Relaxed structures: P63/mmc Ti3AlC2(0001) on C2/m CuAl(10-1)

10 cells of Ti3AlC2(0001) on 2 of CuAl(10-1), with [5-4-10] along [010]; the film is strained by +2.1% and −4.3% in the plane and +0.8% along its normal. The learned potential PET-MAD placed the film on the substrate, for up to three pairs of terminations. DFT then relaxed up to 6 Å on each side of the interface, with the rest of the substrate held and the rest of the film rigid, and the same atoms of each slab alone.

The interface (60 Al, 40 C, 40 Cu and 60 Ti atoms), relaxed in r2SCAN+rVV10:
200
Lattice="-8.1243 0 0 -4.0622 -9.7954 0 0 0 44.8" pbc="T T F"
Al -8.126 -1.533 7.038
Al -4.064 -1.533 7.038
Cu -8.126 -8.754 7.292
Cu -4.063 -8.754 7.292
Al -8.124 -6.193 7.798
Al -4.062 -6.193 7.798
Al -6.094 -0.05 8.056
Al -2.032 -0.05 8.056
Cu -10.156 -7.455 8.166
Cu -6.093 -7.455 8.166
Cu -10.156 -4.951 8.377
Cu -6.094 -4.951 8.377
Cu -6.094 -2.407 8.37
Cu -2.032 -2.407 8.37
Al -8.124 -3.661 8.977
Al -4.062 -3.661 8.977
Cu -8.125 -1.06 9.449
Cu -4.063 -1.06 9.449
Al -8.124 -8.363 9.679
Al -4.062 -8.363 9.679
Al -10.156 -6.463 10.377
Al -6.093 -6.463 10.377
Cu -6.094 -3.803 10.587
Cu -2.032 -3.803 10.587
Al -6.094 -1.169 10.878
Al -2.032 -1.169 10.878
Al -8.123 -4.894 11.621
Al -4.061 -4.894 11.621
Cu -8.126 -2.525 11.551
Cu -4.063 -2.525 11.551
Cu -4.064 -0.002 11.727
Cu -0.002 -0.002 11.727
Cu -8.125 -7.255 11.865
Cu -4.063 -7.255 11.865
Al -10.155 -8.583 12.475
Al -6.093 -8.583 12.475
Cu -10.155 -5.952 12.785
Cu -6.093 -5.952 12.785
Al -6.093 -3.359 12.997
Al -2.031 -3.359 12.997
Al -8.124 -1.517 13.758
Al -4.062 -1.517 13.758
Cu -8.124 -8.72 13.97
Cu -4.062 -8.72 13.97
Al -8.124 -6.089 14.28
Al -4.062 -6.089 14.28
Cu -10.166 -7.393 14.925
Cu -6.083 -7.403 14.941
Cu -10.123 -4.886 15.02
Cu -6.129 -4.879 15.021
Al -10.185 -9.738 15.088
Al -6.049 -9.746 15.108
Cu -6.093 -2.33 15.223
Cu -2.023 -2.336 15.255
Al -4.061 -3.714 15.563
Al -8.127 -3.679 15.842
Cu -4.061 -0.829 16.059
Cu -8.096 -1.006 16.184
Al -8.148 -8.245 16.536
Al -4.048 -8.197 16.502
Al -10.049 -6.402 17.12
Al -6.272 -6.357 17.078
Cu -1.943 -3.895 17.297
Cu -6.163 -3.833 17.267
Cu -4.042 -2.531 17.654
Al -6.125 -1.102 17.672
Al -1.943 -1.112 17.653
Al -4.057 -4.919 18.193
Cu -4.037 -9.655 18.65
Cu -3.949 -7.229 18.835
Cu -8.125 -7.052 18.801
Al -8.039 -4.551 19.03
Al -6.218 -8.58 19.147
Al -9.965 -8.536 19.135
Cu -4.071 -0.56 19.122
Cu -8.014 -2.174 19.194
Cu -5.948 -5.864 19.382
Cu -10.205 -5.597 19.393
Al -2.493 -2.948 19.446
Al -5.542 -3.078 19.45
Ti -7.77 -8.992 21.422
Ti -4.872 -8.014 21.423
Ti -4.437 -5.074 21.389
Ti -1.271 -1.163 21.359
Ti -6.5 -0.258 21.375
Ti -10.149 -7.069 21.479
Ti -7.352 -6.075 21.466
Ti -9.714 -4.127 21.545
Ti -4.077 -2.152 21.51
Ti -6.963 -3.183 21.551
C -4.192 -9.659 22.459
C -9.495 -8.706 22.537
C -6.632 -7.696 22.52
C -3.782 -6.711 22.511
C -2.976 -0.813 22.519
C -9.067 -5.76 22.592
C -6.213 -4.784 22.559
C -3.374 -3.78 22.564
C -8.685 -2.766 22.58
C -5.84 -1.83 22.556
Ti -5.953 -9.319 23.813
Ti -11.237 -8.362 23.82
Ti -8.391 -7.386 23.84
Ti -5.544 -6.391 23.818
Ti -2.708 -5.416 23.846
Ti -5.139 -3.461 23.848
Ti -2.3 -2.457 23.842
Ti -7.59 -1.474 23.828
Ti -4.743 -0.505 23.829
Ti -7.984 -4.439 23.874
C -7.711 -9.002 25.128
C -4.869 -8.021 25.126
C -10.155 -7.046 25.132
C -7.306 -6.066 25.134
C -4.464 -5.085 25.133
C -9.746 -4.1 25.139
C -6.902 -3.119 25.139
C -4.062 -2.14 25.137
C -1.215 -1.154 25.127
C -6.498 -0.18 25.128
Ti -4.184 -9.64 26.22
Ti -9.464 -8.66 26.22
Ti -6.621 -7.681 26.22
Ti -3.777 -6.701 26.22
Ti -9.058 -5.722 26.22
Ti -6.215 -4.742 26.22
Ti -3.371 -3.763 26.22
Ti -8.652 -2.783 26.22
Ti -5.808 -1.804 26.22
Ti -2.965 -0.824 26.22
Al -5.931 -9.307 28.513
Al -11.212 -8.327 28.513
Al -8.368 -7.348 28.513
Al -5.525 -6.368 28.513
Al -2.681 -5.389 28.513
Al -7.962 -4.409 28.513
Al -5.118 -3.43 28.513
Al -2.275 -2.45 28.513
Al -7.556 -1.47 28.513
Al -4.712 -0.491 28.513
Ti -4.183 -9.64 30.805
Ti -9.464 -8.66 30.805
Ti -6.62 -7.681 30.805
Ti -3.777 -6.701 30.805
Ti -9.057 -5.722 30.805
Ti -6.214 -4.742 30.805
Ti -3.37 -3.763 30.805
Ti -8.651 -2.783 30.805
Ti -5.808 -1.803 30.805
Ti -2.964 -0.824 30.805
C -7.715 -8.995 31.899
C -4.871 -8.016 31.899
C -10.152 -7.036 31.899
C -7.308 -6.057 31.899
C -4.465 -5.077 31.899
C -9.746 -4.098 31.899
C -6.902 -3.118 31.899
C -4.059 -2.139 31.899
C -1.215 -1.159 31.899
C -6.496 -0.179 31.899
Ti -5.959 -9.325 33.197
Ti -11.24 -8.346 33.197
Ti -8.396 -7.366 33.197
Ti -5.553 -6.387 33.197
Ti -2.709 -5.407 33.197
Ti -7.99 -4.428 33.197
Ti -5.146 -3.448 33.197
Ti -2.303 -2.469 33.197
Ti -7.584 -1.489 33.197
Ti -4.74 -0.51 33.197
C -4.199 -9.654 34.489
C -9.48 -8.675 34.489
C -6.636 -7.695 34.489
C -3.793 -6.716 34.489
C -9.074 -5.736 34.489
C -6.23 -4.756 34.489
C -3.387 -3.777 34.489
C -8.668 -2.797 34.489
C -5.824 -1.818 34.489
C -2.981 -0.838 34.489
Ti -7.73 -9.011 35.586
Ti -4.887 -8.032 35.586
Ti -10.168 -7.052 35.586
Ti -7.324 -6.072 35.586
Ti -4.481 -5.093 35.586
Ti -9.761 -4.113 35.586
Ti -6.918 -3.134 35.586
Ti -4.074 -2.154 35.586
Ti -1.231 -1.175 35.586
Ti -6.512 -0.195 35.586
Al -5.998 -9.363 37.833
Al -11.279 -8.383 37.833
Al -8.435 -7.404 37.833
Al -5.592 -6.424 37.833
Al -2.748 -5.445 37.833
Al -8.029 -4.465 37.833
Al -5.186 -3.486 37.833
Al -2.342 -2.506 37.833
Al -7.623 -1.527 37.833
Al -4.78 -0.547 37.833

The strained slab of P63/mmc Ti3AlC2(0001) alone (20 Al, 40 C and 60 Ti atoms), relaxed in r2SCAN+rVV10:
120
Lattice="-8.1243 0 0 -4.0622 -9.7954 0 0 0 30.24" pbc="T T F"
Ti -7.709 -9.045 6.955
Ti -4.865 -8.066 6.955
Ti -10.146 -7.086 6.956
Ti -7.303 -6.106 6.955
Ti -4.459 -5.127 6.955
Ti -9.74 -4.147 6.955
Ti -6.896 -3.168 6.956
Ti -4.053 -2.188 6.956
Ti -1.209 -1.208 6.955
Ti -6.49 -0.229 6.956
C -4.171 -9.682 7.996
C -9.452 -8.703 7.996
C -6.609 -7.723 7.996
C -3.766 -6.744 7.996
C -9.046 -5.764 7.996
C -6.203 -4.784 7.996
C -3.359 -3.805 7.996
C -8.64 -2.825 7.996
C -5.797 -1.846 7.996
C -2.953 -0.866 7.996
Ti -5.934 -9.353 9.327
Ti -11.215 -8.374 9.327
Ti -8.371 -7.394 9.327
Ti -5.527 -6.415 9.327
Ti -2.684 -5.435 9.327
Ti -7.965 -4.456 9.327
Ti -5.121 -3.476 9.327
Ti -2.278 -2.497 9.327
Ti -7.559 -1.517 9.327
Ti -4.715 -0.537 9.327
C -7.691 -9.023 10.611
C -4.848 -8.043 10.611
C -10.128 -7.064 10.611
C -7.285 -6.084 10.611
C -4.441 -5.104 10.611
C -9.722 -4.125 10.611
C -6.879 -3.146 10.611
C -4.035 -2.166 10.611
C -1.192 -1.186 10.611
C -6.472 -0.207 10.611
Ti -4.158 -9.664 11.7
Ti -9.439 -8.684 11.7
Ti -6.596 -7.705 11.7
Ti -3.752 -6.725 11.7
Ti -9.033 -5.745 11.7
Ti -6.189 -4.766 11.7
Ti -3.346 -3.786 11.7
Ti -8.627 -2.807 11.7
Ti -5.783 -1.827 11.7
Ti -2.94 -0.848 11.7
Al -5.906 -9.331 13.993
Al -11.187 -8.351 13.993
Al -8.343 -7.371 13.993
Al -5.5 -6.392 13.993
Al -2.656 -5.412 13.993
Al -7.937 -4.433 13.993
Al -5.093 -3.453 13.993
Al -2.25 -2.474 13.993
Al -7.531 -1.494 13.993
Al -4.687 -0.515 13.993
Ti -4.158 -9.663 16.286
Ti -9.439 -8.684 16.286
Ti -6.595 -7.704 16.286
Ti -3.752 -6.725 16.286
Ti -9.032 -5.745 16.286
Ti -6.189 -4.766 16.286
Ti -3.345 -3.786 16.286
Ti -8.626 -2.807 16.286
Ti -5.783 -1.827 16.286
Ti -2.939 -0.848 16.286
C -7.689 -9.019 17.38
C -4.846 -8.04 17.38
C -10.127 -7.06 17.38
C -7.283 -6.08 17.38
C -4.44 -5.101 17.38
C -9.72 -4.121 17.38
C -6.877 -3.142 17.38
C -4.033 -2.162 17.38
C -1.19 -1.183 17.38
C -6.471 -0.203 17.38
Ti -5.934 -9.349 18.677
Ti -11.215 -8.37 18.677
Ti -8.371 -7.39 18.677
Ti -5.528 -6.41 18.677
Ti -2.684 -5.431 18.677
Ti -7.965 -4.451 18.677
Ti -5.121 -3.472 18.677
Ti -2.278 -2.492 18.677
Ti -7.559 -1.513 18.677
Ti -4.715 -0.533 18.677
C -4.174 -9.678 19.969
C -9.455 -8.698 19.969
C -6.611 -7.719 19.969
C -3.768 -6.739 19.969
C -9.049 -5.76 19.969
C -6.205 -4.78 19.969
C -3.362 -3.801 19.969
C -8.643 -2.821 19.969
C -5.799 -1.842 19.969
C -2.955 -0.862 19.969
Ti -7.705 -9.035 21.066
Ti -4.862 -8.055 21.066
Ti -10.143 -7.076 21.066
Ti -7.299 -6.096 21.066
Ti -4.456 -5.117 21.066
Ti -9.736 -4.137 21.066
Ti -6.893 -3.158 21.066
Ti -4.049 -2.178 21.066
Ti -1.206 -1.198 21.066
Ti -6.487 -0.219 21.066
Al -5.973 -9.387 23.313
Al -11.254 -8.407 23.313
Al -8.41 -7.428 23.313
Al -5.567 -6.448 23.313
Al -2.723 -5.468 23.313
Al -8.004 -4.489 23.313
Al -5.161 -3.509 23.313
Al -2.317 -2.53 23.313
Al -7.598 -1.55 23.313
Al -4.754 -0.571 23.313

The interface (60 Al, 40 C, 40 Cu and 60 Ti atoms), relaxed in r2SCAN+rVV10:
200
Lattice="-8.1243 0 0 -4.0622 -9.7954 0 0 0 44.8" pbc="T T F"
Al -6.098 -3.396 6.944
Al -2.036 -3.396 6.944
Al -8.126 -1.6 7.429
Al -4.064 -1.6 7.429
Cu -8.126 -8.792 7.779
Cu -4.063 -8.792 7.779
Al -8.126 -6.192 8.191
Al -4.064 -6.192 8.191
Al -6.095 -0.074 8.526
Al -2.033 -0.074 8.526
Cu -10.156 -7.474 8.672
Cu -6.094 -7.474 8.672
Cu -10.157 -4.96 8.822
Cu -6.095 -4.96 8.822
Cu -6.096 -2.367 9.149
Cu -2.034 -2.367 9.149
Al -8.125 -3.714 9.565
Al -4.063 -3.714 9.565
Cu -8.126 -1.051 9.921
Cu -4.064 -1.051 9.921
Al -8.126 -8.345 10.159
Al -4.064 -8.345 10.159
Al -10.156 -6.456 10.874
Al -6.094 -6.456 10.874
Cu -6.094 -3.87 11.154
Cu -2.031 -3.87 11.154
Al -6.093 -1.145 11.417
Al -2.031 -1.145 11.417
Cu -8.126 -2.523 12.058
Cu -4.063 -2.523 12.058
Cu -8.126 -9.79 12.237
Cu -4.064 -9.79 12.237
Al -8.123 -4.897 12.2
Al -4.061 -4.897 12.2
Cu -8.124 -7.256 12.321
Cu -4.062 -7.256 12.321
Al -10.155 -8.583 13.003
Al -6.093 -8.583 13.003
Cu -10.155 -5.952 13.314
Cu -6.093 -5.952 13.314
Al -6.093 -3.359 13.525
Al -2.031 -3.359 13.525
Al -8.124 -1.517 14.287
Al -4.062 -1.517 14.287
Cu -8.124 -8.72 14.498
Cu -4.062 -8.72 14.498
Al -8.128 -6.079 14.849
Al -4.062 -6.062 14.847
Cu -10.161 -7.432 15.35
Cu -6.09 -7.432 15.369
Cu -6.1 -4.82 15.522
Cu -2.029 -4.825 15.525
Al -10.184 -9.786 15.656
Al -6.086 -9.793 15.675
Cu -6.112 -2.355 15.758
Cu -2.023 -2.368 15.775
Al -4.06 -3.663 16.428
Al -8.122 -3.705 16.498
Cu -4.082 -1.012 16.7
Cu -8.151 -1.078 16.786
Al -8.155 -8.281 16.95
Al -4.068 -8.259 16.922
Al -10.098 -6.303 17.43
Al -6.226 -6.285 17.428
Cu -6.11 -3.776 17.957
Cu -1.967 -3.78 18.004
Al -6.167 -1.251 18.346
Al -2.04 -1.247 18.383
Cu -4.114 -2.401 18.78
Cu -4.016 -7.126 19.023
Al -4.011 -4.655 19.045
Cu -4.093 -9.749 19.112
Cu -4.125 -0.032 19.096
Cu -8.148 -7.221 19.177
Cu -8.137 -2.415 19.174
Al -10.198 -8.452 19.253
Al -6.109 -8.433 19.288
Al -8.035 -4.771 19.256
Cu -5.922 -5.861 19.655
Cu -10.179 -5.808 19.662
Ti -6.68 -3.365 21.42
Ti -7.538 -9.099 21.545
Ti -9.528 -4.224 21.538
Ti -3.843 -2.282 21.468
Ti -0.983 -1.292 21.466
Ti -6.284 -0.332 21.452
Ti -4.635 -8.16 21.551
Ti -9.934 -7.188 21.649
Ti -7.168 -6.228 21.641
Ti -4.244 -5.284 21.613
C -5.586 -1.975 22.503
C -2.748 -0.965 22.546
C -9.261 -8.838 22.641
C -6.014 -4.897 22.649
C -3.156 -3.89 22.594
C -8.416 -2.912 22.58
C -8.022 -0.012 22.58
C -6.406 -7.839 22.653
C -3.564 -6.868 22.677
C -8.882 -5.84 22.696
Ti -5.73 -9.468 23.905
Ti -11.013 -8.507 23.931
Ti -5.338 -6.523 23.942
Ti -2.486 -5.525 23.945
Ti -7.763 -4.536 23.924
Ti -4.922 -3.575 23.896
Ti -2.067 -2.587 23.892
Ti -7.343 -1.632 23.873
Ti -4.516 -0.656 23.891
Ti -8.175 -7.511 23.954
C -7.491 -9.14 25.207
C -4.648 -8.158 25.214
C -9.934 -7.174 25.222
C -7.091 -6.188 25.224
C -4.244 -5.205 25.216
C -9.522 -4.22 25.214
C -6.674 -3.245 25.203
C -3.832 -2.272 25.194
C -0.986 -1.294 25.197
C -6.27 -0.324 25.201
Ti -12.084 -9.77 26.297
Ti -9.24 -8.791 26.297
Ti -6.397 -7.811 26.297
Ti -3.553 -6.832 26.297
Ti -8.834 -5.852 26.297
Ti -5.991 -4.873 26.297
Ti -3.147 -3.893 26.297
Ti -8.428 -2.914 26.297
Ti -5.584 -1.934 26.297
Ti -2.741 -0.955 26.297
Al -5.707 -9.437 28.59
Al -10.988 -8.458 28.59
Al -8.144 -7.478 28.59
Al -5.301 -6.499 28.59
Al -2.457 -5.519 28.59
Al -7.738 -4.54 28.59
Al -4.894 -3.56 28.59
Al -2.051 -2.58 28.59
Al -7.332 -1.601 28.59
Al -4.488 -0.622 28.59
Ti -12.083 -9.77 30.882
Ti -9.24 -8.791 30.882
Ti -6.396 -7.811 30.882
Ti -3.553 -6.832 30.882
Ti -8.833 -5.852 30.882
Ti -5.99 -4.872 30.882
Ti -3.146 -3.893 30.882
Ti -8.427 -2.913 30.882
Ti -5.584 -1.934 30.882
Ti -2.74 -0.954 30.882
C -7.49 -9.126 31.976
C -4.647 -8.146 31.976
C -9.928 -7.167 31.976
C -7.084 -6.187 31.976
C -4.241 -5.208 31.976
C -9.521 -4.228 31.976
C -6.678 -3.249 31.976
C -3.834 -2.269 31.976
C -0.991 -1.29 31.976
C -6.272 -0.31 31.976
Ti -5.735 -9.456 33.274
Ti -11.016 -8.476 33.274
Ti -8.172 -7.497 33.274
Ti -5.329 -6.517 33.274
Ti -2.485 -5.538 33.274
Ti -7.766 -4.558 33.274
Ti -4.923 -3.579 33.274
Ti -2.079 -2.599 33.274
Ti -7.36 -1.62 33.274
Ti -4.516 -0.64 33.274
C -12.099 -9.785 34.565
C -9.256 -8.805 34.565
C -6.412 -7.826 34.565
C -3.569 -6.846 34.565
C -8.85 -5.867 34.565
C -6.006 -4.887 34.565
C -3.163 -3.908 34.565
C -8.444 -2.928 34.565
C -5.6 -1.948 34.565
C -2.756 -0.969 34.565
Ti -7.506 -9.142 35.662
Ti -4.663 -8.162 35.662
Ti -9.944 -7.183 35.662
Ti -7.1 -6.203 35.662
Ti -4.257 -5.223 35.662
Ti -9.537 -4.244 35.662
Ti -6.694 -3.264 35.662
Ti -3.85 -2.285 35.662
Ti -1.007 -1.305 35.662
Ti -6.288 -0.326 35.662
Al -5.774 -9.493 37.909
Al -11.055 -8.514 37.909
Al -8.211 -7.534 37.909
Al -5.368 -6.555 37.909
Al -2.524 -5.575 37.909
Al -7.805 -4.596 37.909
Al -4.962 -3.616 37.909
Al -2.118 -2.637 37.909
Al -7.399 -1.657 37.909
Al -4.555 -0.678 37.909

The interface (60 Al, 40 C, 40 Cu and 60 Ti atoms), relaxed in r2SCAN+rVV10:
200
Lattice="-8.1243 0 0 -4.0622 -9.7954 0 0 0 44.8" pbc="T T F"
Cu -6.094 -3.753 6.969
Cu -2.032 -3.753 6.969
Al -6.094 -1.251 7.48
Al -2.032 -1.251 7.48
Al -8.125 -4.965 7.662
Al -4.063 -4.965 7.662
Cu -8.124 -2.539 7.774
Cu -4.062 -2.539 7.774
Cu -8.125 -0.017 8.022
Cu -4.063 -0.017 8.022
Cu -8.124 -7.285 8.258
Cu -4.062 -7.285 8.258
Al -10.155 -8.527 8.623
Al -6.093 -8.527 8.623
Cu -10.156 -5.936 8.844
Cu -6.094 -5.936 8.844
Al -6.094 -3.475 9.323
Al -2.032 -3.475 9.323
Al -8.126 -1.575 9.985
Al -4.064 -1.575 9.985
Cu -8.125 -8.753 10.269
Cu -4.063 -8.753 10.269
Al -8.124 -6.023 10.439
Al -4.062 -6.023 10.439
Cu -10.156 -7.397 11.115
Cu -6.094 -7.397 11.115
Al -10.155 -9.788 11.239
Al -6.092 -9.788 11.239
Cu -10.157 -4.906 11.324
Cu -6.095 -4.906 11.324
Cu -6.093 -2.354 11.492
Cu -2.031 -2.354 11.492
Al -8.124 -3.678 12.081
Al -4.062 -3.678 12.081
Cu -8.124 -1.047 12.391
Cu -4.062 -1.047 12.391
Al -8.124 -8.25 12.602
Al -4.062 -8.25 12.602
Al -10.155 -6.408 13.364
Al -6.093 -6.408 13.364
Cu -6.093 -3.815 13.575
Cu -2.031 -3.815 13.575
Al -6.093 -1.184 13.886
Al -2.031 -1.184 13.886
Cu -8.099 -2.469 14.607
Cu -4.082 -2.469 14.601
Cu -8.128 -9.784 14.664
Cu -4.062 -9.787 14.691
Al -8.125 -4.832 14.696
Al -4.061 -4.838 14.672
Cu -8.081 -7.242 14.836
Cu -4.097 -7.246 14.835
Al -10.156 -8.569 15.339
Al -6.095 -8.675 15.406
Cu -10.153 -5.866 15.667
Cu -6.093 -5.797 15.714
Al -2.035 -3.178 15.925
Al -6.061 -3.254 16.116
Al -3.917 -1.551 16.887
Al -8.282 -1.483 16.856
Cu -8.131 -8.817 16.95
Cu -4.079 -8.748 17.005
Al -4.049 -6.024 17.212
Al -8.151 -6.008 17.256
Cu -6.2 -7.477 17.517
Cu -10.141 -7.441 17.601
Cu -1.98 -4.629 17.736
Al -6.035 -0.201 17.828
Cu -6.119 -4.918 18.143
Cu -5.971 -2.513 18.528
Cu -2.012 -2.257 18.535
Al -5.933 -9.534 19.102
Al -8.183 -3.822 19.109
Al -3.982 -3.807 19.145
Al -8.437 -8.086 19.328
Cu -7.888 -1.195 19.27
Cu -4.095 -0.926 19.312
Al -11.418 -8.51 19.441
Al -5.337 -6.752 19.543
Al -10.526 -5.975 19.523
Ti -6.733 -3.402 21.449
Ti -6.307 -0.454 21.438
Ti -7.187 -6.345 21.523
Ti -9.622 -4.368 21.518
Ti -3.889 -2.425 21.544
Ti -1.071 -1.438 21.491
Ti -7.535 -9.288 21.574
Ti -4.734 -8.314 21.613
Ti -9.989 -7.357 21.617
Ti -4.285 -5.367 21.584
C -9.291 -8.976 22.637
C -8.905 -5.985 22.627
C -6.069 -5.011 22.581
C -8.481 -3.058 22.578
C -5.646 -2.087 22.56
C -2.795 -1.116 22.627
C -8.072 -0.159 22.608
C -6.481 -7.946 22.652
C -3.623 -6.993 22.674
C -3.21 -4.035 22.654
Ti -5.778 -9.603 23.933
Ti -11.059 -8.636 23.929
Ti -8.219 -7.636 23.933
Ti -5.388 -6.647 23.933
Ti -2.528 -5.67 23.934
Ti -7.811 -4.681 23.896
Ti -4.976 -3.714 23.912
Ti -2.114 -2.736 23.914
Ti -7.397 -1.761 23.881
Ti -4.565 -0.788 23.915
C -7.539 -9.27 25.214
C -4.698 -8.287 25.217
C -9.979 -7.308 25.22
C -7.135 -6.321 25.214
C -4.293 -5.342 25.217
C -9.566 -4.363 25.214
C -6.726 -3.385 25.205
C -3.882 -2.41 25.211
C -1.034 -1.43 25.211
C -6.319 -0.457 25.208
Ti -9.288 -8.927 26.302
Ti -6.445 -7.947 26.302
Ti -3.601 -6.968 26.302
Ti -8.882 -5.988 26.302
Ti -6.039 -5.008 26.302
Ti -3.195 -4.029 26.302
Ti -8.476 -3.049 26.302
Ti -5.632 -2.07 26.302
Ti -2.789 -1.09 26.302
Ti -8.07 -0.111 26.302
Al -5.755 -9.573 28.594
Al -11.036 -8.594 28.594
Al -8.192 -7.614 28.594
Al -5.349 -6.634 28.594
Al -2.505 -5.655 28.594
Al -7.786 -4.675 28.594
Al -4.942 -3.696 28.594
Al -2.099 -2.716 28.594
Al -7.38 -1.737 28.594
Al -4.536 -0.757 28.594
Ti -9.288 -8.927 30.887
Ti -6.444 -7.947 30.887
Ti -3.601 -6.967 30.887
Ti -8.882 -5.988 30.887
Ti -6.038 -5.008 30.887
Ti -3.195 -4.029 30.887
Ti -8.475 -3.049 30.887
Ti -5.632 -2.07 30.887
Ti -2.788 -1.09 30.887
Ti -8.069 -0.111 30.887
C -7.538 -9.262 31.981
C -4.695 -8.282 31.981
C -9.976 -7.303 31.981
C -7.132 -6.323 31.981
C -4.289 -5.343 31.981
C -9.57 -4.364 31.981
C -6.726 -3.384 31.981
C -3.882 -2.405 31.981
C -1.039 -1.425 31.981
C -6.32 -0.446 31.981
Ti -5.783 -9.592 33.279
Ti -11.064 -8.612 33.279
Ti -8.22 -7.633 33.279
Ti -5.377 -6.653 33.279
Ti -2.533 -5.674 33.279
Ti -7.814 -4.694 33.279
Ti -4.971 -3.715 33.279
Ti -2.127 -2.735 33.279
Ti -7.408 -1.755 33.279
Ti -4.564 -0.776 33.279
C -9.304 -8.941 34.57
C -6.461 -7.961 34.57
C -3.617 -6.982 34.57
C -8.898 -6.002 34.57
C -6.054 -5.023 34.57
C -3.211 -4.043 34.57
C -8.492 -3.064 34.57
C -5.648 -2.084 34.57
C -2.805 -1.105 34.57
C -8.085 -0.125 34.57
Ti -7.554 -9.277 35.667
Ti -4.711 -8.298 35.667
Ti -9.992 -7.318 35.667
Ti -7.148 -6.339 35.667
Ti -4.305 -5.359 35.667
Ti -9.585 -4.38 35.667
Ti -6.742 -3.4 35.667
Ti -3.898 -2.421 35.667
Ti -1.055 -1.441 35.667
Ti -6.336 -0.462 35.667
Al -5.822 -9.629 37.914
Al -11.103 -8.65 37.914
Al -8.259 -7.67 37.914
Al -5.416 -6.691 37.914
Al -2.572 -5.711 37.914
Al -7.853 -4.731 37.914
Al -5.01 -3.752 37.914
Al -2.166 -2.772 37.914
Al -7.447 -1.793 37.914
Al -4.604 -0.813 37.914
